Relaxed structures from a DFT study of B substituting for Si at the Σ11 (113)[1-10] symmetric tilt grain boundary in fluorite CoSi2

They can include metastable forms and reference structures, such as a clean host or a free molecule. Learned potentials proposed many of the starting structures, and made any amorphous part.

A slab (BCo60Si119, net moment 1.2 μB), relaxed in r2SCAN with the first 26 atoms held:
180
Lattice="9.3966 6.233 0 -5.638 6.233 0 0 0 36.9" pbc="T T F"
Si 1.898 6.158 16.86
Si 3.777 12.391 16.86
Si -1.894 6.297 16.988
Si 5.623 6.297 16.988
Co -0.006 2.196 17.152
Co 1.874 8.429 17.152
Si -3.769 4.502 17.34
Si 3.748 4.502 17.34
Si -0.004 4.662 17.339
Si 1.875 10.895 17.339
Co -3.834 6.801 18.39
Co 3.683 6.801 18.39
Co 0.057 6.857 18.439
Co 7.574 6.857 18.439
Si -1.757 2.994 18.504
Si 1.75 2.966 18.503
Si 0.123 9.226 18.504
Si 3.63 9.199 18.503
Si -3.775 4.689 19.567
Si 3.742 4.689 19.567
Si 0.009 4.753 19.599
Si 1.889 10.986 19.599
Si -1.894 6.41 19.857
Si 5.624 6.41 19.857
Si 0.006 0.122 19.954
Si 1.886 6.355 19.954
Si 1.888 9.519 6.512
Si -0.66 3.727 6.696
Co 7.602 5.562 6.855
Si 7.519 7.821 7.239
Si 0.113 8.03 7.22
Si 3.549 7.866 7.295
Co -0.552 5.838 7.363
Si -2.683 6.04 7.739
B 1.776 1.51 7.832
Si 5.694 6.058 7.949
Si -5.558 6.172 7.963
Si 1.751 6.256 8.027
Co 0.081 2.202 8.32
Co -1.945 8.145 8.267
Co 5.556 8.297 8.297
Si 3.755 4.258 8.687
Co 1.824 8.495 8.656
Si -3.861 4.281 8.788
Si 1.894 10.716 8.796
Si 0.096 4.382 8.898
Si -1.918 2.691 9.538
Si 1.933 2.714 9.595
Si -0.122 8.923 9.63
Si 3.762 8.942 9.654
Co -1.885 5.04 9.791
Co 1.962 4.965 9.935
Co 5.567 4.959 9.93
Co 3.763 11.251 9.974
Si -0.013 1.039 10.389
Si -1.889 7.242 10.41
Si 5.617 7.238 10.351
Si 1.884 7.212 10.478
Si -3.742 5.575 11.143
Si -0.004 5.562 11.13
Si 7.481 5.576 11.134
Si 3.767 5.576 11.2
Co 1.874 1.601 11.593
Co -0.032 7.799 11.627
Co 3.787 7.822 11.641
Co 7.492 7.845 11.556
Si -1.888 3.897 11.898
Si 1.891 3.873 11.98
Si 5.621 3.86 11.985
Si 3.761 10.107 11.982
Si -0.019 2.158 12.787
Si -1.895 8.389 12.833
Si 1.873 8.392 12.809
Si 5.649 8.399 12.823
Co -3.742 4.462 13.142
Co -0.016 4.466 13.103
Co 1.87 10.7 13.124
Co 3.754 4.445 13.189
Si -3.772 6.721 13.608
Si -0.003 6.71 13.639
Si 3.756 6.708 13.636
Si 7.519 6.726 13.586
Si -1.876 5.024 14.346
Si 1.859 5.024 14.343
Si 3.753 11.262 14.332
Si 5.643 5.03 14.356
Co -0.009 1.048 14.873
Co -1.889 7.26 14.888
Co 1.872 7.277 14.88
Co 5.646 7.268 14.882
Si 3.761 3.308 15.143
Si -0.016 3.356 15.054
Si 1.869 9.589 15.067
Si 5.647 9.557 15.121
Si 1.94 1.595 16.057
Si -0.084 7.85 16.077
Si 3.829 7.831 16.056
Si 7.438 7.851 16.075
Co -1.857 3.929 16.399
Co 1.843 3.879 16.381
Co 5.66 3.928 16.402
Co 3.727 10.115 16.376
Co 1.869 4.016 20.518
Co -1.877 4.078 20.499
Co 5.641 4.078 20.499
Co 3.748 10.249 20.517
Si 1.879 1.738 20.76
Si -0.006 8 20.758
Si 3.758 7.971 20.76
Si 7.512 7.999 20.758
Si -0.013 3.453 21.746
Si 3.764 3.459 21.745
Si 1.866 9.687 21.745
Si 5.643 9.692 21.744
Co -0.003 1.18 21.95
Co -1.881 7.415 21.93
Co 1.876 7.413 21.95
Co 5.636 7.415 21.93
Si -1.888 5.171 22.52
Si 1.877 5.164 22.509
Si 5.63 5.171 22.52
Si 3.756 11.397 22.509
Si -3.757 6.848 23.203
Si 3.76 6.849 23.203
Si -0.006 6.861 23.221
Si 7.511 6.861 23.22
Co -3.765 4.593 23.724
Co -0.001 4.601 23.704
Co 3.752 4.593 23.724
Co 1.878 10.834 23.704
Si -0.01 2.302 24.013
Si -1.891 8.521 24.03
Si 1.869 8.535 24.013
Si 5.626 8.521 24.029
Si -1.874 4.027 24.89
Si 1.869 4.009 24.887
Si 5.643 4.027 24.89
Si 3.748 10.242 24.887
Co 1.843 1.705 25.224
Co 3.723 7.938 25.224
Co 0.012 7.976 25.238
Co 7.529 7.976 25.238
Si -3.77 5.705 25.711
Si 0.033 5.729 25.675
Si 3.747 5.705 25.711
Si 7.55 5.728 25.675
Si -1.886 7.408 26.418
Si 5.631 7.408 26.418
Si -0.024 1.167 26.505
Si 1.855 7.4 26.505
Co 1.842 5.126 26.946
Co -1.815 5.177 26.904
Co 5.702 5.177 26.904
Co 3.721 11.359 26.946
Si 1.808 2.824 27.175
Si -1.876 2.875 27.232
Si 0.004 9.108 27.232
Si 3.688 9.057 27.175
Si -3.681 4.613 28.012
Si 3.836 4.613 28.012
Si -0.068 4.551 28.166
Si 1.812 10.784 28.167
Co -1.944 8.599 28.337
Co 5.573 8.599 28.337
Co -0.043 2.299 28.575
Co 1.837 8.532 28.575
Si 0.01 0.061 28.933
Si -1.862 6.331 28.938
Si 1.89 6.294 28.933
Si 5.655 6.331 28.938
Co 1.912 3.968 29.23
Co 3.792 10.2 29.229
Si 1.911 1.695 29.65
Si 3.79 7.928 29.65
Si -0.124 8.047 29.569
Si 7.393 8.047 29.569
Co -3.762 5.688 29.964
Co 3.756 5.688 29.964
Si 3.923 3.505 30.415
Si 5.802 9.738 30.415

A slab (BCo60Si119, net moment 1 μB), relaxed in r2SCAN with the first 26 atoms held:
180
Lattice="9.3966 6.233 0 -5.638 6.233 0 0 0 36.9" pbc="T T F"
Si 1.898 6.158 16.86
Si 3.777 12.391 16.86
Si -1.894 6.297 16.988
Si 5.623 6.297 16.988
Co -0.006 2.196 17.152
Co 1.874 8.429 17.152
Si -3.769 4.502 17.34
Si 3.748 4.502 17.34
Si -0.004 4.662 17.339
Si 1.875 10.895 17.339
Co -3.834 6.801 18.39
Co 3.683 6.801 18.39
Co 0.057 6.857 18.439
Co 7.574 6.857 18.439
Si -1.757 2.994 18.504
Si 1.75 2.966 18.503
Si 0.123 9.226 18.504
Si 3.63 9.199 18.503
Si -3.775 4.689 19.567
Si 3.742 4.689 19.567
Si 0.009 4.753 19.599
Si 1.889 10.986 19.599
Si -1.894 6.41 19.857
Si 5.624 6.41 19.857
Si 0.006 0.122 19.954
Si 1.886 6.355 19.954
Si -0.045 3.308 6.503
Si 1.834 9.541 6.503
Co 0.043 5.592 6.836
Co 7.56 5.592 6.836
Si 0.108 7.9 7.226
Si 7.625 7.9 7.226
Si 1.733 1.737 7.259
Si 3.613 7.971 7.258
Si -1.783 6.137 7.972
Si 5.734 6.137 7.973
Si -5.604 6.227 7.971
Si 1.913 6.227 7.971
Co -1.922 8.365 8.243
Co 5.595 8.365 8.243
Co -0.018 2.237 8.615
Co 1.861 8.469 8.614
Si -3.781 4.382 8.699
Si 3.736 4.382 8.698
Si 0.026 4.478 8.771
Si 1.905 10.71 8.771
Si -1.976 2.722 9.588
Si 1.931 2.734 9.623
Si -0.096 8.956 9.588
Si 3.809 8.967 9.624
Co -1.923 5.003 9.905
Co 1.917 5.004 9.946
Co 5.594 5.003 9.906
Co 3.797 11.236 9.946
Si -1.897 7.275 10.335
Si 5.621 7.275 10.335
Si -0.006 0.995 10.457
Si 1.873 7.229 10.457
Si -0.017 5.571 11.121
Si 7.501 5.571 11.121
Si -3.75 5.572 11.176
Si 3.768 5.572 11.176
Co 1.9 1.593 11.616
Co -0.039 7.819 11.599
Co 3.779 7.826 11.617
Co 7.478 7.818 11.599
Si -1.896 3.873 11.955
Si 1.89 3.88 11.967
Si 5.622 3.873 11.956
Si 3.769 10.113 11.967
Si -0.014 2.16 12.794
Si -1.883 8.397 12.834
Si 1.866 8.393 12.794
Si 5.634 8.397 12.834
Co -0.008 4.466 13.11
Co 1.871 10.699 13.111
Co -3.758 4.452 13.177
Co 3.759 4.452 13.177
Si -3.767 6.714 13.621
Si 0 6.715 13.613
Si 3.751 6.714 13.621
Si 7.517 6.715 13.614
Si -1.876 5.024 14.346
Si 1.865 5.026 14.339
Si 5.642 5.024 14.346
Si 3.744 11.259 14.339
Co -0.007 1.048 14.874
Co -1.88 7.261 14.885
Co 1.872 7.281 14.874
Co 5.638 7.261 14.885
Si 3.762 3.315 15.136
Si -0.011 3.357 15.059
Si 5.642 9.548 15.136
Si 1.869 9.59 15.059
Si 1.946 1.595 16.057
Si 3.825 7.828 16.058
Si -0.081 7.85 16.075
Si 7.436 7.85 16.075
Co -1.856 3.929 16.399
Co 1.845 3.879 16.381
Co 5.661 3.929 16.4
Co 3.724 10.113 16.381
Co 1.868 4.014 20.516
Co -1.878 4.077 20.5
Co 5.643 4.081 20.502
Co 3.749 10.25 20.517
Si 1.876 1.737 20.758
Si -0.002 8.001 20.757
Si 3.761 7.972 20.761
Si 7.508 7.999 20.759
Si -0.013 3.448 21.741
Si 3.765 3.459 21.74
Si 1.87 9.696 21.758
Si 5.64 9.695 21.754
Co -1.881 7.414 21.925
Co 5.635 7.414 21.936
Co -0.009 1.176 21.951
Co 1.881 7.416 21.95
Si -1.893 5.169 22.52
Si 1.878 5.167 22.503
Si 5.64 5.171 22.527
Si 3.758 11.391 22.512
Si -3.757 6.846 23.188
Si -0.004 6.855 23.204
Si 3.761 6.86 23.224
Si 7.506 6.863 23.227
Co -3.769 4.595 23.74
Co -0.004 4.597 23.697
Co 3.753 4.597 23.718
Co 1.893 10.839 23.733
Si -0.011 2.298 24.01
Si -1.883 8.521 24.016
Si 1.874 8.534 24.012
Si 5.621 8.523 24.035
Si -1.87 4.025 24.892
Si 1.87 3.999 24.864
Si 5.636 4.013 24.873
Si 3.752 10.279 24.942
Co 1.858 1.693 25.207
Co 0.015 7.961 25.221
Co 7.514 7.982 25.246
Co 3.721 7.975 25.257
Si -3.747 5.698 25.711
Si 0.038 5.719 25.667
Si 3.728 5.719 25.698
Si 7.55 5.729 25.699
Si -0.024 1.168 26.422
Si -1.866 7.38 26.402
Si 5.627 7.417 26.445
Si 1.85 7.367 26.497
Co 1.827 5.077 26.945
Co 5.669 5.17 26.873
Co -1.762 5.12 26.951
Co 3.732 11.453 27.062
Si 1.798 2.789 27.154
Si -0.024 9.082 27.211
Si 3.702 9.057 27.211
Si -1.832 2.822 27.257
Si -3.691 4.553 27.934
Si 3.829 4.641 28.011
Si 1.748 10.719 28.12
Si -0.047 4.385 28.187
Co -1.969 8.634 28.323
Co 5.602 8.6 28.415
Co 1.793 8.48 28.526
Co 0.085 2.017 28.607
Si 5.668 6.337 28.922
Si -1.995 6.414 28.856
Si 1.894 6.242 28.967
B 2.007 1.663 29.085
Co 1.911 3.9 29.244
Si 8.688 6.171 29.245
Co 3.73 10.143 29.237
Co -4.149 6.01 29.529
Si -0.166 7.941 29.56
Si 3.734 7.903 29.643
Si 7.403 8.231 29.634
Co 3.798 5.678 29.971
Si 4.035 3.515 30.348
Si 5.736 10.116 30.369

A slab (BCo60Si119, net moment 0.3 μB), relaxed in r2SCAN with the first 26 atoms held:
180
Lattice="9.3966 6.233 0 -5.638 6.233 0 0 0 36.9" pbc="T T F"
Si 1.898 6.158 16.86
Si 3.777 12.391 16.86
Si -1.894 6.297 16.988
Si 5.623 6.297 16.988
Co -0.006 2.196 17.152
Co 1.874 8.429 17.152
Si -3.769 4.502 17.34
Si 3.748 4.502 17.34
Si -0.004 4.662 17.339
Si 1.875 10.895 17.339
Co -3.834 6.801 18.39
Co 3.683 6.801 18.39
Co 0.057 6.857 18.439
Co 7.574 6.857 18.439
Si -1.757 2.994 18.504
Si 1.75 2.966 18.503
Si 0.123 9.226 18.504
Si 3.63 9.199 18.503
Si -3.775 4.689 19.567
Si 3.742 4.689 19.567
Si 0.009 4.753 19.599
Si 1.889 10.986 19.599
Si -1.894 6.41 19.857
Si 5.624 6.41 19.857
Si 0.006 0.122 19.954
Si 1.886 6.355 19.954
Si -0.045 3.308 6.502
Si 1.834 9.541 6.503
Co 0.043 5.592 6.836
Co 7.56 5.592 6.836
Si 0.108 7.9 7.226
Si 7.625 7.9 7.226
Si 1.734 1.738 7.258
Si 3.613 7.971 7.258
Si -1.783 6.137 7.973
Si 5.734 6.137 7.972
Si -5.604 6.227 7.971
Si 1.913 6.227 7.971
Co -1.922 8.365 8.243
Co 5.595 8.365 8.243
Co -0.018 2.236 8.614
Co 1.861 8.47 8.614
Si -3.781 4.382 8.699
Si 3.736 4.382 8.699
Si 0.026 4.477 8.771
Si 1.906 10.71 8.771
Si -1.976 2.723 9.588
Si 1.93 2.734 9.624
Si -0.096 8.956 9.588
Si 3.81 8.967 9.623
Co -1.923 5.003 9.906
Co 1.917 5.003 9.946
Co 5.594 5.003 9.905
Co 3.797 11.237 9.946
Si -1.897 7.275 10.334
Si 5.621 7.276 10.334
Si -0.006 0.996 10.457
Si 1.873 7.229 10.457
Si -0.017 5.571 11.121
Si 7.501 5.571 11.121
Si -3.75 5.572 11.176
Si 3.768 5.572 11.176
Co 1.9 1.593 11.616
Co -0.039 7.818 11.599
Co 3.779 7.826 11.616
Co 7.478 7.819 11.599
Si -1.896 3.873 11.955
Si 1.89 3.88 11.967
Si 5.622 3.873 11.955
Si 3.769 10.113 11.967
Si -0.014 2.16 12.794
Si -1.883 8.397 12.834
Si 1.866 8.393 12.794
Si 5.634 8.397 12.834
Co -0.008 4.467 13.11
Co 1.871 10.7 13.11
Co -3.758 4.452 13.177
Co 3.759 4.452 13.177
Si -3.767 6.714 13.621
Si 0 6.715 13.613
Si 3.751 6.714 13.621
Si 7.517 6.715 13.613
Si -1.875 5.024 14.346
Si 1.865 5.026 14.338
Si 5.642 5.024 14.346
Si 3.744 11.259 14.339
Co -0.007 1.048 14.875
Co -1.88 7.261 14.885
Co 1.873 7.281 14.874
Co 5.638 7.261 14.885
Si 3.762 3.315 15.136
Si -0.011 3.357 15.059
Si 5.642 9.548 15.136
Si 1.869 9.59 15.059
Si 1.946 1.595 16.058
Si 3.825 7.828 16.057
Si -0.081 7.85 16.075
Si 7.436 7.85 16.075
Co -1.856 3.929 16.4
Co 1.845 3.88 16.38
Co 5.661 3.929 16.399
Co 3.724 10.113 16.381
Co 1.869 4.016 20.517
Co -1.874 4.081 20.502
Co 5.639 4.076 20.497
Co 3.747 10.247 20.516
Si 1.881 1.738 20.761
Si -0.01 7.999 20.759
Si 3.754 7.97 20.758
Si 7.516 8.002 20.76
Si 3.76 3.459 21.749
Si 1.865 9.681 21.741
Si 5.644 9.692 21.738
Si -0.008 3.461 21.759
Co -1.883 7.413 21.936
Co 5.635 7.414 21.924
Co 0.004 1.184 21.954
Co 1.87 7.41 21.952
Si -1.877 5.171 22.527
Si 1.878 5.158 22.51
Si 5.625 5.169 22.515
Si 3.757 11.399 22.505
Si 3.759 6.844 23.188
Si -3.755 6.86 23.231
Si -0.011 6.863 23.231
Si 7.514 6.855 23.203
Co -3.764 4.596 23.713
Co 0.013 4.605 23.731
Co 3.749 4.594 23.729
Co 1.872 10.829 23.696
Si 0.005 2.3 24.023
Si -1.892 8.523 24.031
Si 1.862 8.531 24.014
Si 5.632 8.521 24.017
Si -1.88 4.014 24.873
Si 1.879 4.035 24.931
Si 5.643 4.023 24.884
Si 3.748 10.234 24.866
Co 3.73 7.926 25.205
Co 7.53 7.961 25.215
Co 1.862 1.738 25.273
Co -0.008 7.987 25.253
Si -3.786 5.713 25.693
Si 0.04 5.729 25.699
Si 3.763 5.691 25.71
Si 7.541 5.721 25.666
Si 1.866 7.386 26.432
Si 5.637 7.379 26.398
Si -0.027 1.15 26.485
Si -1.881 7.42 26.465
Co 5.721 5.123 26.935
Co -1.842 5.176 26.874
Co 3.703 11.34 26.922
Co 1.877 5.175 27.021
Si 1.895 2.798 27.229
Si -1.886 2.853 27.203
Si 3.69 9.045 27.154
Si 0.051 9.077 27.263
Si 3.843 4.54 27.986
Si -3.689 4.614 27.987
Si -0.113 4.485 28.095
Si 1.816 10.665 28.163
Co 5.577 8.624 28.279
Co -0.052 2.253 28.528
Co 1.859 8.325 28.558
Co -1.772 8.564 28.58
Si 0.057 0.047 28.916
Si -1.795 6.302 28.924
Si 5.56 6.368 28.869
B -0.058 7.812 29.041
Co 1.857 3.906 29.199
Si 1.238 6.197 29.189
Co 3.772 10.224 29.201
Si 7.363 7.962 29.548
Si 1.883 1.66 29.665
Co 3.405 5.887 29.716
Si 3.894 8.048 29.75
Co -3.697 5.649 29.953
Si 3.785 3.793 30.407
Si 5.813 9.671 30.412

A slab (BCo60Si119, net moment 1.6 μB), relaxed in r2SCAN with the first 26 atoms held:
180
Lattice="9.3966 6.233 0 -5.638 6.233 0 0 0 36.9" pbc="T T F"
Si 1.898 6.158 16.86
Si 3.777 12.391 16.86
Si -1.894 6.297 16.988
Si 5.623 6.297 16.988
Co -0.006 2.196 17.152
Co 1.874 8.429 17.152
Si -3.769 4.502 17.34
Si 3.748 4.502 17.34
Si -0.004 4.662 17.339
Si 1.875 10.895 17.339
Co -3.834 6.801 18.39
Co 3.683 6.801 18.39
Co 0.057 6.857 18.439
Co 7.574 6.857 18.439
Si -1.757 2.994 18.504
Si 1.75 2.966 18.503
Si 0.123 9.226 18.504
Si 3.63 9.199 18.503
Si -3.775 4.689 19.567
Si 3.742 4.689 19.567
Si 0.009 4.753 19.599
Si 1.889 10.986 19.599
Si -1.894 6.41 19.857
Si 5.624 6.41 19.857
Si 0.006 0.122 19.954
Si 1.886 6.355 19.954
Si -0.046 3.307 6.502
Si 1.834 9.54 6.502
Co 0.043 5.592 6.836
Co 7.56 5.592 6.836
Si 0.108 7.899 7.226
Si 7.625 7.9 7.226
Si 1.734 1.738 7.258
Si 3.613 7.97 7.259
Si -1.783 6.137 7.972
Si 5.734 6.137 7.972
Si -5.604 6.227 7.971
Si 1.913 6.227 7.971
Co -1.922 8.365 8.243
Co 5.595 8.365 8.243
Co -0.018 2.236 8.615
Co 1.861 8.469 8.614
Si -3.781 4.382 8.698
Si 3.736 4.382 8.698
Si 0.026 4.477 8.771
Si 1.905 10.71 8.771
Si -1.976 2.722 9.588
Si 1.931 2.734 9.623
Si -0.096 8.955 9.588
Si 3.81 8.967 9.623
Co -1.923 5.003 9.905
Co 1.917 5.003 9.946
Co 5.594 5.003 9.905
Co 3.797 11.236 9.946
Si -1.897 7.275 10.334
Si 5.621 7.275 10.334
Si -0.006 0.995 10.457
Si 1.873 7.228 10.457
Si -0.017 5.571 11.12
Si 7.5 5.571 11.12
Si -3.75 5.572 11.176
Si 3.768 5.572 11.176
Co 1.9 1.593 11.616
Co -0.039 7.818 11.599
Co 3.779 7.826 11.616
Co 7.478 7.818 11.599
Si -1.896 3.873 11.955
Si 1.89 3.88 11.967
Si 5.621 3.874 11.955
Si 3.769 10.113 11.966
Si -0.014 2.16 12.794
Si -1.883 8.397 12.834
Si 1.866 8.393 12.794
Si 5.634 8.397 12.834
Co -0.008 4.467 13.11
Co 1.871 10.7 13.11
Co -3.758 4.452 13.177
Co 3.759 4.452 13.177
Si -3.767 6.714 13.621
Si 0 6.715 13.613
Si 3.751 6.714 13.621
Si 7.517 6.715 13.613
Si -1.876 5.024 14.346
Si 1.865 5.026 14.338
Si 5.642 5.024 14.346
Si 3.744 11.259 14.338
Co -0.007 1.048 14.874
Co -1.88 7.261 14.885
Co 1.873 7.281 14.874
Co 5.637 7.261 14.885
Si 3.762 3.315 15.136
Si -0.011 3.357 15.059
Si 5.642 9.548 15.135
Si 1.869 9.59 15.059
Si 1.946 1.595 16.057
Si 3.825 7.828 16.057
Si 7.436 7.85 16.075
Si -0.081 7.85 16.075
Co -1.856 3.929 16.399
Co 1.845 3.879 16.38
Co 5.661 3.929 16.399
Co 3.724 10.113 16.38
Co 1.869 4.015 20.516
Co -1.876 4.078 20.499
Co 5.64 4.077 20.497
Co 3.748 10.249 20.517
Si 1.88 1.737 20.761
Si -0.007 7.998 20.757
Si 3.757 7.972 20.76
Si 7.512 7.999 20.761
Si -0.011 3.449 21.744
Si 3.763 3.456 21.742
Si 1.866 9.686 21.744
Si 5.643 9.692 21.743
Co -1.882 7.413 21.933
Co 1.874 7.414 21.948
Co 5.634 7.416 21.932
Co 0 1.179 21.954
Si -1.888 5.169 22.521
Si 1.878 5.166 22.505
Si 5.627 5.174 22.514
Si 3.755 11.397 22.509
Si -3.756 6.85 23.219
Si -0.006 6.859 23.225
Si 3.756 6.851 23.206
Si 7.513 6.861 23.219
Co -3.768 4.589 23.722
Co 0.005 4.597 23.698
Co 3.749 4.592 23.719
Co 1.876 10.837 23.7
Si 0.003 2.297 24.023
Si -1.89 8.52 24.029
Si 1.866 8.535 24.011
Si 5.623 8.52 24.031
Si -1.872 4.01 24.868
Si 1.871 4.006 24.893
Si 5.64 4.029 24.871
Si 3.742 10.245 24.888
Co 3.713 7.944 25.23
Co 0.01 7.978 25.243
Co 7.532 7.97 25.236
Co 1.862 1.711 25.252
Si -3.777 5.705 25.704
Si 0.035 5.719 25.675
Si 3.734 5.71 25.7
Si 7.545 5.726 25.678
Si -1.875 7.408 26.447
Si 5.629 7.408 26.411
Si -0.017 1.174 26.509
Si 1.85 7.397 26.523
Co 1.843 5.116 26.947
Co -1.823 5.161 26.857
Co 5.678 5.171 26.885
Co 3.716 11.361 26.948
Si 1.864 2.809 27.212
Si -1.869 2.874 27.231
Si 0.004 9.123 27.192
Si 3.671 9.057 27.184
Si -3.683 4.609 28.003
Si 3.818 4.612 28
Si -0.071 4.585 28.235
Si 1.798 10.792 28.161
Co 5.568 8.596 28.333
Co -1.831 8.513 28.487
Co -0.027 2.313 28.569
Co 1.747 8.537 28.621
Si 0.014 0.067 28.935
Si -1.898 6.266 28.88
Si 1.853 6.301 28.942
Si 5.638 6.338 28.91
Co 1.965 3.928 29.235
B -0.067 8.411 29.198
Co 3.776 10.198 29.224
Si 3.765 7.928 29.632
Si 7.402 8.041 29.561
Si 1.898 1.673 29.686
Co -3.765 5.669 29.973
Co 3.749 5.696 29.959
Si 4.138 3.549 30.341
Si 5.807 9.723 30.401

A slab (BCo60Si119), relaxed in r2SCAN with the first 26 atoms held:
180
Lattice="9.3966 6.233 0 -5.638 6.233 0 0 0 36.9" pbc="T T F"
Si 1.898 6.158 16.86
Si 3.777 12.391 16.86
Si -1.894 6.297 16.988
Si 5.623 6.297 16.988
Co -0.006 2.196 17.152
Co 1.874 8.429 17.152
Si -3.769 4.502 17.34
Si 3.748 4.502 17.34
Si -0.004 4.662 17.339
Si 1.875 10.895 17.339
Co -3.834 6.801 18.39
Co 3.683 6.801 18.39
Co 0.057 6.857 18.439
Co 7.574 6.857 18.439
Si -1.757 2.994 18.504
Si 1.75 2.966 18.503
Si 0.123 9.226 18.504
Si 3.63 9.199 18.503
Si -3.775 4.689 19.567
Si 3.742 4.689 19.567
Si 0.009 4.753 19.599
Si 1.889 10.986 19.599
Si -1.894 6.41 19.857
Si 5.624 6.41 19.857
Si 0.006 0.122 19.954
Si 1.886 6.355 19.954
Si 1.887 9.518 6.513
Si -0.66 3.728 6.695
Co 7.602 5.563 6.853
Si 7.518 7.822 7.239
Si 0.113 8.031 7.221
Si 3.545 7.864 7.295
Co -0.552 5.838 7.361
Si -2.683 6.039 7.739
B 1.775 1.509 7.832
Si 5.693 6.057 7.948
Si -5.558 6.172 7.962
Si 1.751 6.259 8.026
Co 0.08 2.202 8.32
Co -1.946 8.144 8.267
Co 5.554 8.295 8.296
Si 3.755 4.257 8.687
Co 1.822 8.499 8.659
Si -3.861 4.28 8.788
Si 1.895 10.719 8.794
Si 0.096 4.383 8.896
Si -1.918 2.69 9.537
Si 1.933 2.714 9.595
Si -0.126 8.922 9.631
Si 3.763 8.942 9.654
Co -1.885 5.039 9.791
Co 1.963 4.965 9.933
Co 5.568 4.958 9.929
Co 3.763 11.251 9.973
Si -0.013 1.039 10.389
Si -1.89 7.241 10.41
Si 5.617 7.237 10.35
Si 1.884 7.212 10.478
Si -3.743 5.574 11.143
Si -0.003 5.562 11.13
Si 7.481 5.576 11.134
Si 3.767 5.575 11.199
Co 1.874 1.601 11.593
Co -0.033 7.798 11.627
Co 3.787 7.822 11.64
Co 7.492 7.844 11.555
Si -1.888 3.896 11.898
Si 1.891 3.874 11.979
Si 5.621 3.859 11.985
Si 3.761 10.107 11.982
Si -0.019 2.158 12.787
Si -1.895 8.389 12.833
Si 1.873 8.392 12.809
Si 5.649 8.399 12.823
Co -3.743 4.462 13.142
Co -0.015 4.466 13.102
Co 1.87 10.7 13.124
Co 3.754 4.445 13.189
Si -3.773 6.721 13.608
Si -0.003 6.71 13.639
Si 3.756 6.708 13.636
Si 7.519 6.726 13.586
Si -1.876 5.024 14.346
Si 1.859 5.023 14.343
Si 3.753 11.262 14.332
Si 5.643 5.03 14.356
Co -0.009 1.048 14.873
Co -1.889 7.26 14.888
Co 1.872 7.276 14.88
Co 5.646 7.268 14.882
Si 3.761 3.308 15.143
Si -0.016 3.356 15.054
Si 1.869 9.589 15.067
Si 5.647 9.557 15.121
Si 1.94 1.595 16.057
Si -0.084 7.85 16.077
Si 3.829 7.831 16.056
Si 7.438 7.851 16.075
Co -1.856 3.929 16.399
Co 1.843 3.879 16.381
Co 5.66 3.928 16.402
Co 3.727 10.115 16.376
Co 1.869 4.016 20.518
Co -1.877 4.078 20.499
Co 5.641 4.078 20.499
Co 3.748 10.249 20.517
Si 1.878 1.738 20.76
Si -0.006 8 20.758
Si 3.758 7.971 20.76
Si 7.512 7.999 20.758
Si -0.013 3.453 21.746
Si 3.764 3.459 21.744
Si 1.866 9.686 21.745
Si 5.643 9.692 21.744
Co -0.004 1.18 21.95
Co -1.881 7.415 21.93
Co 1.875 7.413 21.95
Co 5.636 7.415 21.93
Si -1.888 5.171 22.52
Si 1.877 5.163 22.51
Si 5.63 5.171 22.52
Si 3.756 11.396 22.509
Si -3.757 6.848 23.203
Si 3.76 6.849 23.203
Si -0.007 6.861 23.221
Si 7.51 6.861 23.22
Co -3.765 4.593 23.724
Co -0.002 4.601 23.704
Co 3.752 4.594 23.724
Co 1.878 10.834 23.704
Si -0.01 2.302 24.013
Si -1.891 8.521 24.03
Si 1.869 8.535 24.013
Si 5.626 8.521 24.03
Si -1.875 4.027 24.89
Si 1.869 4.009 24.886
Si 5.643 4.027 24.89
Si 3.748 10.242 24.886
Co 1.843 1.705 25.224
Co 3.723 7.938 25.224
Co 0.011 7.976 25.238
Co 7.529 7.975 25.238
Si -3.77 5.705 25.711
Si 0.033 5.728 25.675
Si 3.747 5.705 25.711
Si 7.55 5.728 25.675
Si -1.886 7.407 26.418
Si 5.631 7.407 26.418
Si -0.024 1.166 26.504
Si 1.855 7.399 26.504
Co 1.842 5.125 26.945
Co -1.815 5.177 26.905
Co 5.702 5.177 26.905
Co 3.722 11.358 26.945
Si 1.807 2.823 27.176
Si -1.876 2.875 27.232
Si 0.004 9.108 27.232
Si 3.686 9.056 27.176
Si -3.681 4.614 28.015
Si 3.836 4.614 28.016
Si -0.067 4.549 28.166
Si 1.812 10.782 28.166
Co -1.945 8.6 28.336
Co 5.573 8.6 28.336
Co -0.043 2.296 28.575
Co 1.836 8.529 28.575
Si 0.014 0.059 28.932
Si -1.862 6.332 28.939
Si 1.893 6.292 28.932
Si 5.655 6.332 28.939
Co 1.911 3.969 29.23
Co 3.791 10.202 29.23
Si -0.125 8.045 29.568
Si 7.393 8.045 29.567
Si 1.913 1.697 29.656
Si 3.792 7.93 29.656
Co -3.76 5.688 29.97
Co 3.758 5.688 29.97
Si 3.92 3.502 30.416
Si 5.8 9.736 30.416
